Relaxed structures: In0.5625Al0.0625Ga0.375As/In0.3125Al0.6875As0.4375P0.5625 on InP(001)

Each layer is strained to the substrate's lattice, and an alloy is one quasirandom cell.

Bulk In0.3125Al0.6875As0.4375P0.5625, strained in its (001) plane (11 Al, 7 As, 5 In and 9 P atoms), relaxed in r2SCAN+rVV10:
32
Lattice="8.3226 0 0 0 8.3226 0 0 0 10.9033" pbc="T T T"
In 0.023 0.01 0.561
Al 4.167 4.19 0.624
Al 8.32 4.15 0.591
Al 4.129 8.281 0.603
P 2.062 4.175 1.814
P 6.266 4.08 1.901
P 2.168 8.306 1.928
As 6.153 0.081 2.02
In 2.079 2.115 3.316
Al 6.252 2.16 3.363
In 2.033 6.206 3.355
In 6.297 6.168 3.416
As 8.251 2.088 4.85
As 4.243 2.204 4.785
As 4.14 6.137 4.873
P 0.029 6.238 4.935
Al 0.041 4.198 6.206
Al 0.036 8.286 6.21
In 4.134 0.027 6.254
Al 4.116 4.15 6.258
P 2.072 4.161 7.535
As 6.244 4.176 7.541
P 1.967 8.318 7.64
As 6.359 8.309 7.657
Al 2.024 2.113 8.831
Al 6.29 2.114 8.904
Al 2.07 6.204 8.877
Al 6.243 6.207 8.95
P 0.016 2.2 10.128
P 0.003 6.123 10.148
As 4.139 2.081 10.178
P 4.152 6.23 10.201

A superlattice of the two layers (17 Al, 35 As, 7 Ga, 24 In and 13 P atoms), relaxed in r2SCAN:
96
Lattice="8.3226 0 0 0 8.3226 0 0 0 34.0824" pbc="T T T"
In 8.293 4.158 0.725
In 8.275 0.011 0.757
In 4.209 0.051 0.813
Al 4.196 4.126 0.81
As 2.161 4.136 2.146
As 2.064 0.01 2.289
As 6.169 4.077 2.261
As 6.26 0.095 2.424
In 2.08 2.128 3.794
Ga 6.243 2.146 3.773
In 2.093 6.18 3.764
In 6.233 6.189 3.809
As 4.273 2.178 5.233
As 8.212 2.186 5.235
As 0.013 6.136 5.342
As 4.151 6.141 5.36
In 4.198 0.037 6.733
In 8.284 0.032 6.741
Ga 4.197 4.119 6.732
Ga 8.29 4.126 6.732
As 2.082 4.053 8.042
As 6.243 4.157 8.148
As 2.09 0.104 8.237
As 6.23 8.316 8.342
Ga 2.093 2.136 9.572
Ga 6.233 2.127 9.584
In 2.099 6.185 9.589
Ga 6.232 6.187 9.595
As 0.003 2.113 10.893
As 4.161 2.193 10.952
As 8.217 6.225 11.006
As 4.276 6.135 11.066
In 4.192 0.039 12.463
In 8.282 0.046 12.489
Al 4.198 4.127 12.463
In 8.28 4.128 12.534
As 2.207 4.171 13.865
As 6.106 4.044 13.996
As 2.086 8.307 13.987
As 6.225 0.119 14.096
In 2.135 2.121 15.465
Ga 6.183 2.115 15.513
In 2.135 6.193 15.511
In 6.19 6.213 15.471
As 8.235 2.208 16.849
As 4.242 2.083 17.033
As 8.304 6.119 16.975
As 4.185 6.235 17.14
In 8.314 0.041 18.309
Al 4.157 0.023 18.407
Al 4.197 4.131 18.427
Al 8.287 4.121 18.366
P 2.054 4.137 19.552
P 2.154 0.014 19.663
P 6.274 4.061 19.708
As 6.165 0.096 19.823
In 2.066 2.11 21.09
In 2.036 6.206 21.058
Al 6.262 2.158 21.159
In 6.296 6.17 21.18
As 4.235 2.205 22.542
As 8.255 2.086 22.621
As 4.125 6.135 22.604
P 0.044 6.237 22.661
Al 0.047 4.207 23.935
Al 0.041 8.276 23.94
In 4.13 0.022 23.985
Al 4.11 4.155 23.993
P 2.067 4.164 25.252
As 6.248 4.18 25.254
P 1.962 8.315 25.358
As 6.362 8.305 25.371
Al 2.016 2.113 26.528
Al 6.298 2.115 26.605
Al 2.062 6.205 26.576
Al 6.248 6.207 26.653
As 4.132 2.083 27.842
P 0.021 2.198 27.833
P 0.007 6.125 27.848
P 4.145 6.229 27.862
Al 4.117 8.277 29.142
In 0.031 0.006 29.166
Al 0.004 4.155 29.185
Al 4.154 4.196 29.171
P 6.236 4.086 30.431
P 2.085 4.187 30.397
As 6.12 0.078 30.55
P 2.197 8.293 30.507
In 2.134 2.112 31.869
Al 6.203 2.162 31.859
In 6.249 6.171 31.934
In 2.089 6.207 31.961
As 8.224 2.08 33.231
As 4.274 2.203 33.381
P 8.313 6.25 33.387
As 4.187 6.139 33.526
